Relaxed structures: Si/Si0.5625Ge0.40625Sn0.03125 on Si0.25Ge0.75(001)

Each layer is strained to the substrate's lattice, and an alloy is one quasirandom cell.

Bulk Si0.5625Ge0.40625Sn0.03125, strained in its (001) plane (13 Ge, 18 Si and 1 Sn atoms), relaxed in r2SCAN+rVV10:
32
Lattice="7.9139 0 0 0 7.9139 0 0 0 11.0247" pbc="T T T"
Sn 0.036 0.015 0.704
Ge 7.893 3.94 0.692
Si 3.973 3.965 0.723
Si 3.921 7.906 0.737
Ge 2.005 3.953 2.109
Si 5.907 3.982 2.083
Si 2.092 0 2.191
Ge 5.826 7.884 2.157
Si 2.008 1.964 3.497
Ge 5.909 2.016 3.499
Si 2.004 5.946 3.491
Si 5.911 5.896 3.492
Si 0.032 1.974 4.806
Si 0.004 5.939 4.778
Si 3.925 1.988 4.876
Si 3.954 5.921 4.85
Ge 0.04 3.965 6.162
Si 3.921 3.959 6.167
Ge 0.004 7.906 6.184
Si 3.953 7.91 6.193
Si 5.91 0.005 7.535
Si 2.023 3.985 7.54
Ge 5.893 3.954 7.511
Si 2.004 7.892 7.562
Ge 1.984 2.001 8.909
Ge 5.928 1.965 8.929
Si 2.01 5.92 8.888
Ge 5.904 5.953 8.907
Ge 0.033 5.854 10.222
Si 0.001 2.063 10.25
Ge 3.951 1.976 10.391
Ge 3.922 5.939 10.361

A superlattice of the two layers (17 Ge, 77 Si and 2 Sn atoms), relaxed in r2SCAN:
96
Lattice="7.9139 0 0 0 7.9139 0 0 0 32.456" pbc="T T T"
Si 0.01 3.958 0.645
Si 7.912 7.907 0.637
Si 3.951 3.959 0.697
Si 3.961 7.905 0.651
Si 1.97 3.961 2
Si 5.948 3.955 1.985
Si 1.977 7.906 1.973
Si 5.94 7.911 1.976
Si 1.975 1.972 3.306
Si 5.941 1.975 3.306
Si 1.974 5.939 3.316
Si 5.941 5.935 3.308
Si 0.001 1.974 4.636
Si 3.958 1.976 4.631
Si 3.959 5.935 4.634
Si 7.913 5.937 4.64
Si 3.958 0 5.961
Si 7.913 0 5.961
Si 0 3.955 5.961
Si 3.957 3.955 5.961
Si 1.975 0 7.284
Si 5.939 0 7.285
Si 1.977 3.956 7.289
Si 5.937 3.956 7.29
Si 1.974 1.975 8.612
Si 5.939 1.974 8.613
Si 1.974 5.939 8.612
Si 5.939 5.94 8.613
Si 3.957 1.969 9.927
Si 7.913 1.977 9.949
Si 3.956 5.945 9.928
Si -0.001 5.937 9.95
Si 3.958 3.957 11.224
Si 0 0.001 11.285
Si 3.954 0.002 11.271
Si 7.911 3.957 11.277
Si 1.983 0.003 12.614
Si 5.928 0.002 12.606
Si 2.008 3.956 12.565
Si 5.903 3.958 12.575
Si 2.001 2.006 13.921
Si 5.908 1.995 13.919
Si 2.001 5.91 13.91
Si 5.908 5.922 13.916
Si 7.909 2.076 15.18
Si 0 5.843 15.17
Si 3.956 1.985 15.302
Si 3.951 5.932 15.294
Si 3.977 3.963 16.637
Ge 7.887 3.965 16.638
Sn 0.027 7.912 16.634
Si 3.931 7.912 16.636
Ge 2.011 3.96 18.036
Si 5.899 3.983 18.019
Si 2.101 0 18.101
Ge 5.817 7.888 18.088
Si 2.011 1.963 19.413
Ge 5.906 2.019 19.431
Si 5.903 5.899 19.422
Si 2.012 5.954 19.415
Si 0.036 1.973 20.728
Si 0.005 5.942 20.697
Si 3.921 1.989 20.803
Si 3.952 5.924 20.784
Ge 0.042 3.967 22.083
Si 3.919 3.959 22.096
Ge 0.005 7.906 22.109
Si 3.951 7.912 22.122
Ge 5.894 3.953 23.439
Si 5.909 0.006 23.461
Si 2.023 3.985 23.468
Si 2.005 7.891 23.489
Ge 1.984 2 24.836
Si 2.011 5.92 24.814
Ge 5.903 5.955 24.835
Ge 5.928 1.962 24.86
Ge 0.036 5.857 26.149
Si 0.003 2.06 26.179
Ge 3.949 1.973 26.325
Ge 3.919 5.94 26.293
Ge 7.894 3.94 27.638
Sn 0.043 0.016 27.667
Si 3.972 3.965 27.679
Si 3.918 7.905 27.703
Si 5.912 3.983 29.03
Ge 2.002 3.951 29.062
Ge 5.828 7.88 29.116
Si 2.093 0 29.167
Ge 5.912 2.021 30.446
Si 5.917 5.888 30.446
Si 2.007 1.974 30.465
Si 2.001 5.935 30.456
Si 0.024 1.979 31.775
Si 3.937 2.001 31.828
Si 0.001 5.929 31.755
Si 3.96 5.905 31.798
